Relaxed surfaces of CsZr3Hf6N12 (C2/m)

Miller indices refer to the conventional cell with roughly a = 5.6 Å, b = 9.8 Å, c = 13.0 Å, beta = 98.3°. A slab's termination, or an adsorbate's site, needn't be the most stable one. Unless it was free, the lattice is the bulk crystal's, which may come from another functional.

A (001) slab (2 Cs, 12 Hf, 24 N and 6 Zr atoms), relaxed in r2SCAN:
44
Lattice="5.6461 0 0 -0.0003 9.7795 0 0 0 29.2009" pbc="T T F"
Cs 4.679 1.654 8.519
N 5.631 0.041 10.951
N 2.843 1.635 10.962
N 5.633 3.227 10.957
N 2.82 4.87 10.977
N 5.641 6.518 10.967
N 2.818 8.169 10.972
Hf 0.931 4.885 11.74
Hf 3.749 6.52 11.73
Hf 0.925 8.157 11.726
Hf 0.963 1.633 11.812
Hf 3.762 3.271 11.821
Hf 3.757 9.773 11.807
N 1.883 0.015 13.345
N 4.708 4.875 13.348
N 1.883 6.515 13.34
N 4.71 8.16 13.336
N 4.707 1.635 13.374
N 1.881 3.25 13.357
Zr 0 0 14.6
Zr 2.839 1.634 14.628
Zr 0.011 3.261 14.628
Zr 2.823 4.89 14.6
Zr 5.635 6.518 14.572
Zr 2.807 8.145 14.572
N 3.765 6.53 15.844
N 0.939 8.144 15.827
N 0.936 1.619 15.864
N 3.763 3.265 15.861
N 0.938 4.905 15.852
N 3.763 9.765 15.856
Hf 1.889 0.007 17.394
Hf 1.884 6.509 17.38
Hf 4.683 8.147 17.389
Hf 4.721 1.622 17.474
Hf 1.896 3.26 17.471
Hf 4.714 4.894 17.461
N 2.828 1.611 18.228
N 0.005 3.262 18.234
N 2.825 4.91 18.224
N 0.013 6.553 18.244
N 2.803 8.145 18.239
N 0.014 9.739 18.25
Cs 0.967 8.125 20.682

A (13-3) slab (5 Cs, 30 Hf, 60 N and 15 Zr atoms), relaxed in r2SCAN:
110
Lattice="9.7795 0 0 3.263 14.8685 0 0 0 27.3115" pbc="T T F"
N 3.239 11.869 8.128
N 9.807 11.868 8.129
N 6.523 11.88 8.159
Cs 11.414 9.142 8.59
Hf 4.878 12.863 8.582
Hf 8.168 12.863 8.582
Hf 11.412 12.893 8.608
N 3.261 14.817 8.815
N 6.523 14.822 8.804
N 9.785 14.817 8.814
Zr 1.631 1.296 9.03
Zr 4.889 1.299 9.029
Zr 8.149 1.312 9.033
N 3.259 2.916 9.11
N 6.519 2.917 9.1
N 9.781 2.919 9.101
Hf 1.629 4.591 9.271
Hf 4.888 4.599 9.264
Hf 8.152 4.601 9.264
N 3.254 5.835 9.34
N 9.787 5.838 9.342
N 6.518 5.816 9.361
N 4.9 13.03 10.676
N 8.146 13.03 10.677
N 11.412 13.052 10.708
Cs 6.521 10.157 10.816
N 1.63 1.255 11.146
N 4.891 1.255 11.144
N 8.148 1.274 11.142
Hf 3.275 14.165 11.079
Hf 6.523 14.156 11.093
Hf 9.77 14.166 11.079
Zr 3.259 2.779 11.377
Zr 6.522 2.786 11.381
Zr 9.778 2.788 11.381
N 1.633 4.397 11.368
N 4.883 4.396 11.369
N 8.153 4.398 11.366
Hf 3.264 6.289 11.392
Hf 6.52 6.26 11.405
Hf 9.774 6.291 11.393
N 4.901 7.457 11.734
N 8.138 7.457 11.735
N 11.41 7.463 11.714
N 3.25 14.528 13.127
N 6.524 14.537 13.143
N 9.796 14.53 13.128
Hf 1.622 0.805 13.537
Hf 4.898 0.806 13.539
Hf 8.15 0.828 13.547
N 3.261 2.699 13.578
N 6.521 2.68 13.594
N 9.778 2.678 13.593
Zr 1.625 4.291 13.654
Zr 4.89 4.289 13.656
Zr 8.155 4.287 13.657
N 3.259 5.898 13.718
N 6.519 5.879 13.733
N 9.781 5.9 13.719
Cs 11.411 11.723 13.656
Hf 11.409 7.75 13.765
Hf 4.882 7.772 13.773
Hf 8.158 7.773 13.774
N 3.247 8.917 14.184
N 6.52 8.91 14.168
N 9.793 8.919 14.184
N 1.642 1.121 15.577
N 4.879 1.122 15.578
N 8.15 1.115 15.598
Hf 3.26 2.318 15.907
Hf 6.516 2.289 15.92
Hf 9.785 2.287 15.919
N 1.627 4.18 15.946
N 4.897 4.182 15.942
N 8.147 4.182 15.943
Zr 3.258 5.792 15.93
Zr 6.521 5.799 15.934
Zr 9.782 5.79 15.931
N 1.632 7.304 16.17
N 4.889 7.323 16.167
N 8.15 7.323 16.166
Hf 3.273 9.281 16.233
Hf 6.52 9.29 16.218
Hf 9.768 9.282 16.233
Cs 6.522 13.29 16.496
N 4.898 10.417 16.635
N 8.143 10.417 16.635
N 11.41 10.395 16.604
N 6.526 2.743 17.972
N 9.772 2.74 17.97
N 3.262 2.762 17.95
Hf 1.628 3.977 18.047
Hf 4.892 3.979 18.047
Hf 8.151 3.987 18.041
N 3.261 5.661 18.212
N 6.521 5.662 18.201
N 9.779 5.659 18.21
Zr 1.631 7.266 18.279
Zr 4.891 7.279 18.282
Zr 8.149 7.282 18.281
N 3.259 8.63 18.498
N 6.52 8.625 18.508
N 9.782 8.629 18.497
Hf 4.875 10.584 18.729
Hf 8.165 10.583 18.73
Hf 11.411 10.553 18.704
Cs 11.408 14.304 18.722
N 3.236 11.579 19.182
N 6.52 11.566 19.153
N 9.805 11.578 19.183

A (13-2) slab (4 Cs, 24 Hf, 48 N and 12 Zr atoms), relaxed in r2SCAN with the first 31 atoms held:
88
Lattice="9.7795 0 0 -1.6268 13.6575 0 0 0 27.1346" pbc="T T F"
N 1.63 0.443 11.793
N 4.892 0.442 11.791
N 8.148 0.456 11.786
Zr 0 1.946 12.242
Zr 3.259 1.946 12.244
Zr 6.521 1.945 12.241
N 1.632 3.436 12.698
N 4.888 3.449 12.694
N 8.15 3.448 12.691
Hf 6.52 5.245 13.026
Hf -0.008 5.25 13.039
Hf 3.268 5.25 13.039
N 1.634 12.193 13.507
N 4.904 12.187 13.491
N 8.142 12.186 13.49
N 1.63 6.33 13.628
N 4.901 6.336 13.644
N 8.139 6.336 13.644
Cs 6.521 9.261 13.567
Hf -0.005 13.272 14.096
Hf 3.271 13.272 14.096
Hf 6.523 13.277 14.109
N 0.002 1.415 14.441
N 3.259 1.429 14.436
N 6.52 1.416 14.444
Zr 1.631 2.918 14.891
Zr 4.89 2.919 14.892
Zr 8.149 2.919 14.894
N -0.001 4.422 15.344
N 3.26 4.421 15.341
N 6.521 4.409 15.349
Cs 6.521 8.615 6.564
N 4.933 10.607 7.939
N 8.113 10.607 7.939
N 1.633 10.408 8.153
Hf 0.008 11.368 8.703
Hf 3.258 11.368 8.703
Hf 6.523 11.466 8.745
N 1.633 13.236 9.23
N 4.902 13.268 9.283
N 8.144 13.268 9.283
Zr 1.631 0.879 9.716
Zr 4.891 0.884 9.716
Zr 8.148 0.913 9.724
N 0.009 2.485 10.078
N 3.258 2.471 10.077
N 6.512 2.484 10.073
Hf 1.63 4.056 10.616
Hf 4.887 4.074 10.609
Hf 8.153 4.08 10.611
Cs 1.632 8.291 10.69
N 0.009 11.163 10.795
N 3.257 11.162 10.795
N 6.523 11.182 10.829
N 0.012 5.271 10.945
N 3.25 5.267 10.944
N 6.519 5.253 10.941
Hf 1.634 12.202 11.419
Hf 4.884 12.214 11.407
Hf 8.162 12.213 11.407
Hf 1.63 6.32 15.711
Hf 4.885 6.321 15.737
Hf 8.156 6.32 15.737
N 0.015 13.258 16.184
N 3.251 13.257 16.184
N 6.523 13.275 16.181
N 0.01 7.36 16.334
N 3.25 7.36 16.334
N 6.52 7.353 16.313
Hf 0.002 0.782 16.533
Hf 3.26 0.806 16.521
Hf 6.518 0.781 16.533
Cs 1.631 10.272 16.596
N 1.631 2.391 17.045
N 4.885 2.385 17.046
N 8.154 2.385 17.049
Zr -0.002 3.979 17.418
Zr 3.261 3.985 17.419
Zr 6.521 3.979 17.418
N 4.891 5.261 17.843
N 8.149 5.261 17.843
N 1.63 5.275 17.895
Hf 0.015 7.134 18.424
Hf 3.245 7.135 18.424
Hf 6.52 7.148 18.422
N 1.63 8.093 18.969
N 4.882 7.905 19.161
N 8.159 7.905 19.161

A (101) slab (5 Cs, 30 Hf, 60 N and 15 Zr atoms), relaxed in r2SCAN:
110
Lattice="9.7793 0 0 0 14.866 0 0 0 27.3166" pbc="T T F"
N 3.284 8.714 8.126
N 6.495 8.714 8.126
N 0 8.704 8.158
Hf 1.644 7.721 8.582
Hf 4.89 7.69 8.607
Hf 8.135 7.721 8.582
Cs 4.89 11.435 8.579
N 0 5.763 8.804
N 3.262 5.766 8.814
N 6.518 5.766 8.814
Zr 1.627 4.417 9.03
Zr 4.89 4.406 9.035
Zr 8.152 4.417 9.03
N 0 2.802 9.11
N 3.26 2.797 9.104
N 6.519 2.797 9.104
Hf 1.633 1.117 9.267
Hf 4.89 1.122 9.273
Hf 8.146 1.117 9.267
N 3.265 14.744 9.345
N 6.515 14.744 9.345
N 0 14.768 9.362
N 4.89 7.533 10.707
N 1.623 7.555 10.676
N 8.157 7.555 10.676
Cs 0 10.434 10.812
N 4.89 4.444 11.144
N 1.628 4.461 11.146
N 8.151 4.461 11.146
Hf 0 6.429 11.094
Hf 3.247 6.42 11.079
Hf 6.532 6.42 11.079
N 1.631 1.321 11.371
N 4.89 1.318 11.368
N 8.149 1.321 11.371
Zr 0 2.939 11.38
Zr 3.263 2.929 11.382
Zr 6.517 2.929 11.382
Hf 0 14.325 11.408
Hf 3.255 14.292 11.396
Hf 6.524 14.292 11.396
N 1.618 13.126 11.737
N 4.89 13.119 11.719
N 8.161 13.126 11.737
N 0 6.05 13.144
N 3.272 6.058 13.128
N 6.507 6.058 13.128
Hf 1.637 4.912 13.54
Hf 4.89 4.891 13.547
Hf 8.142 4.912 13.54
N 0 3.019 13.582
N 3.26 3.04 13.594
N 6.52 3.04 13.594
Zr 1.638 1.429 13.658
Zr 4.89 1.429 13.658
Zr 8.142 1.429 13.658
Cs 4.89 8.862 13.658
N 0 14.705 13.734
N 3.26 14.684 13.722
N 6.52 14.684 13.722
Hf 1.637 12.812 13.777
Hf 4.89 12.833 13.77
Hf 8.142 12.812 13.777
N 0 11.675 14.173
N 3.272 11.666 14.189
N 6.507 11.666 14.189
N 1.618 4.598 15.579
N 4.89 4.605 15.598
N 8.161 4.598 15.579
N 1.631 1.537 15.945
N 4.89 1.54 15.948
N 8.149 1.537 15.945
Hf 0 3.399 15.909
Hf 3.255 3.432 15.921
Hf 6.524 3.432 15.921
Zr 0 14.785 15.937
Zr 3.263 14.795 15.934
Zr 6.517 14.795 15.934
Hf 0 11.295 16.223
Hf 3.247 11.304 16.238
Hf 6.532 11.304 16.238
N 1.628 13.263 16.171
N 4.89 13.28 16.173
N 8.151 13.263 16.171
Cs 0 7.291 16.505
N 1.623 10.169 16.64
N 4.89 10.191 16.61
N 8.157 10.169 16.64
Hf 1.633 1.741 18.05
Hf 4.89 1.736 18.043
Hf 8.146 1.741 18.05
N 0 2.956 17.954
N 3.265 2.98 17.972
N 6.515 2.98 17.972
N 0 0.056 18.207
N 3.26 0.061 18.213
N 6.519 0.061 18.213
Zr 1.627 13.307 18.286
Zr 4.89 13.318 18.282
Zr 8.152 13.307 18.286
N 0 11.961 18.513
N 3.262 11.958 18.502
N 6.518 11.958 18.502
Cs 4.89 6.289 18.738
Hf 1.644 10.003 18.735
Hf 4.89 10.034 18.709
Hf 8.135 10.003 18.735
N 0 9.02 19.159
N 3.284 9.01 19.191
N 6.495 9.01 19.191

A (201) slab (4 Cs, 24 Hf, 48 N and 12 Zr atoms), relaxed in r2SCAN with the first 31 atoms held:
88
Lattice="9.7793 0 0 4.8897 13.6558 0 0 0 27.1395" pbc="T T F"
N 3.261 2.475 11.792
N 6.518 2.475 11.792
N 9.779 2.461 11.79
Zr 1.628 0.972 12.244
Zr 4.89 0.972 12.244
Zr 8.151 0.972 12.244
N 4.89 13.139 12.699
N 8.151 13.125 12.697
N 11.408 13.125 12.697
Hf 6.528 11.324 13.042
Hf 9.779 11.328 13.029
Hf 13.031 11.324 13.042
N 1.62 4.39 13.491
N 4.89 4.383 13.509
N 8.159 4.39 13.491
Cs 9.779 7.314 13.57
N 4.89 10.245 13.631
N 8.159 10.238 13.648
N 11.399 10.238 13.648
Hf 3.252 3.304 14.097
Hf 6.528 3.304 14.097
Hf 9.779 3.299 14.11
N 1.628 1.503 14.443
N 4.89 1.489 14.441
N 8.151 1.503 14.443
Zr 0 0 14.895
Zr 3.262 0 14.895
Zr 6.518 0 14.895
N 6.518 12.152 15.347
N 9.779 12.167 15.349
N 13.041 12.152 15.347
Cs 9.779 7.953 6.555
N 8.189 5.966 7.938
N 11.369 5.966 7.938
N 4.89 6.166 8.154
Hf 9.779 5.109 8.745
Hf 3.265 5.206 8.704
Hf 6.514 5.206 8.704
N 4.89 3.34 9.231
N 1.621 3.306 9.284
N 8.158 3.306 9.284
Zr 3.261 2.032 9.718
Zr 6.518 2.032 9.718
Zr 9.779 2.009 9.726
N 1.635 0.432 10.08
N 4.89 0.447 10.075
N 8.144 0.432 10.08
Hf 4.89 12.51 10.621
Hf 8.145 12.499 10.612
Hf 11.413 12.499 10.612
Cs 4.89 8.282 10.694
N 3.266 5.412 10.795
N 6.513 5.412 10.795
N 9.779 5.392 10.83
N 6.51 11.302 10.948
N 9.779 11.324 10.944
N 13.048 11.302 10.948
Hf 1.64 4.362 11.408
Hf 4.89 4.372 11.42
Hf 8.139 4.362 11.408
Hf 4.89 10.256 15.715
Hf 8.143 10.254 15.741
Hf 11.416 10.254 15.741
N 3.271 3.32 16.185
N 6.508 3.32 16.185
N 9.779 3.3 16.183
N 6.509 9.215 16.338
N 9.779 9.223 16.318
N 13.05 9.215 16.338
Hf 1.633 2.138 16.535
Hf 4.89 2.114 16.523
Hf 8.146 2.138 16.535
Cs 4.89 6.304 16.601
N 3.257 0.535 17.049
N 6.522 0.535 17.049
N 9.779 0.529 17.05
Zr 6.519 12.597 17.421
Zr 9.779 12.591 17.422
Zr 13.039 12.597 17.421
N 8.15 11.314 17.847
N 11.409 11.314 17.847
N 4.89 11.301 17.899
Hf 6.504 9.443 18.428
Hf 9.779 9.427 18.426
Hf 13.054 9.443 18.428
N 4.89 8.484 18.974
N 8.141 8.672 19.165
N 11.418 8.672 19.165
